Relaxed crystal structures

Sr2LaMn2O7 (I4mm), relaxed in r2SCAN:
{"group": "I4mm", "cell": {"a": 3.866, "c": 19.987}, "sites": [["Sr", "2a", 0, 0, 0.5], ["Sr", "2a", 0, 0, 0.3239], ["La", "2a", 0, 0, 0.6873], ["Mn", "2a", 0, 0, 0.099], ["Mn", "2a", 0, 0, 0.9066], ["O", "2a", 0, 0, 0.005], ["O", "2a", 0, 0, 0.1995], ["O", "2a", 0, 0, 0.8053], ["O", "4b", 0, 0.5, 0.1047], ["O", "4b", 0, 0.5, 0.9075]]}

Sr2MnNbO6 (I4/mmm), relaxed in r2SCAN:
{"group": "I4/mmm", "cell": {"a": 5.594, "c": 15.95}, "sites": [["Sr", "4c", 0, 0.5, 0], ["Sr", "4d", 0, 0.5, 0.25], ["Mn", "4e", 0, 0, 0.1211], ["Nb", "4e", 0, 0, 0.3719], ["O", "2a", 0, 0, 0], ["O", "2b", 0, 0, 0.5], ["O", "4e", 0, 0, 0.2504], ["O", "16m", 0.2487, 0.2487, 0.3754]]}

Sr3La2Mn2O9 (I4mm), relaxed in r2SCAN:
{"group": "I4mm", "cell": {"a": 3.815, "c": 31.078}, "sites": [["Sr", "2a", 0, 0, 0.152], ["Sr", "2a", 0, 0, 0.2654], ["Sr", "2a", 0, 0, 0.8531], ["La", "2a", 0, 0, 0.5637], ["La", "2a", 0, 0, 0.4404], ["Mn", "2a", 0, 0, 0.0016], ["Mn", "2a", 0, 0, 0.7102], ["O", "2a", 0, 0, 0.071], ["O", "2a", 0, 0, 0.9309], ["O", "2a", 0, 0, 0.6351], ["O", "2a", 0, 0, 0.7767], ["O", "2a", 0, 0, 0.3644], ["O", "4b", 0, 0.5, 0.0001], ["O", "4b", 0, 0.5, 0.2084]]}

Sr2Mn3Ti2O10 (Imm2), relaxed in r2SCAN:
{"group": "Imm2", "cell": {"a": 3.924, "b": 4.007, "c": 24.801}, "sites": [["Sr", "2a", 0, 0, 0], ["Sr", "2a", 0, 0, 0.1625], ["Mn", "2a", 0, 0, 0.4322], ["Mn", "2b", 0, 0.5, 0.3502], ["Mn", "2b", 0, 0.5, 0.8288], ["Ti", "2a", 0, 0, 0.5827], ["Ti", "2a", 0, 0, 0.7379], ["O", "2a", 0, 0, 0.3515], ["O", "2a", 0, 0, 0.508], ["O", "2a", 0, 0, 0.6649], ["O", "2a", 0, 0, 0.8239], ["O", "2b", 0, 0.5, 0.0874], ["O", "2b", 0, 0.5, 0.2424], ["O", "2b", 0, 0.5, 0.4313], ["O", "2b", 0, 0.5, 0.5872], ["O", "2b", 0, 0.5, 0.7446], ["O", "2b", 0, 0.5, 0.9283]]}

Sr2Ca3Mn3O12 (I4mm), relaxed in r2SCAN:
{"group": "I4mm", "cell": {"a": 5.353, "c": 17.292}, "sites": [["Sr", "4b", 0, 0.5, 0.122], ["Ca", "4b", 0, 0.5, 0.347], ["Ca", "2a", 0, 0, 0.4923], ["Mn", "2a", 0, 0, -0.0101], ["Mn", "2a", 0, 0, 0.2545], ["Mn", "2a", 0, 0, 0.7424], ["O", "2a", 0, 0, 0.1531], ["O", "2a", 0, 0, 0.367], ["O", "2a", 0, 0, 0.6417], ["O", "2a", 0, 0, 0.8937], ["O", "8c", 0.2203, 0.2203, 1.0199], ["O", "8c", 0.2565, 0.2565, 0.2637]]}

Sr2MnSbO6 (I4/mmm), relaxed in r2SCAN:
{"group": "I4/mmm", "cell": {"a": 5.586, "c": 15.929}, "sites": [["Sr", "4c", 0, 0.5, 0], ["Sr", "4d", 0, 0.5, 0.25], ["Mn", "4e", 0, 0, 0.1208], ["Sb", "4e", 0, 0, 0.3731], ["O", "2a", 0, 0, 0], ["O", "2b", 0, 0, 0.5], ["O", "4e", 0, 0, 0.2503], ["O", "16m", 0.2489, 0.2489, 0.3764]]}

Sr3La2Mn2O9 (I4mm), relaxed in r2SCAN+U:
{"group": "I4mm", "cell": {"a": 3.816, "c": 31.46}, "sites": [["Sr", "2a", 0, 0, 0.152], ["Sr", "2a", 0, 0, 0.2669], ["Sr", "2a", 0, 0, 0.8558], ["La", "2a", 0, 0, 0.5631], ["La", "2a", 0, 0, 0.4421], ["Mn", "2a", 0, 0, 0.0019], ["Mn", "2a", 0, 0, 0.7122], ["O", "2a", 0, 0, 0.0683], ["O", "2a", 0, 0, 0.9344], ["O", "2a", 0, 0, 0.6318], ["O", "2a", 0, 0, 0.7814], ["O", "2a", 0, 0, 0.3684], ["O", "4b", 0, 0.5, 0.0003], ["O", "4b", 0, 0.5, 0.2088]]}
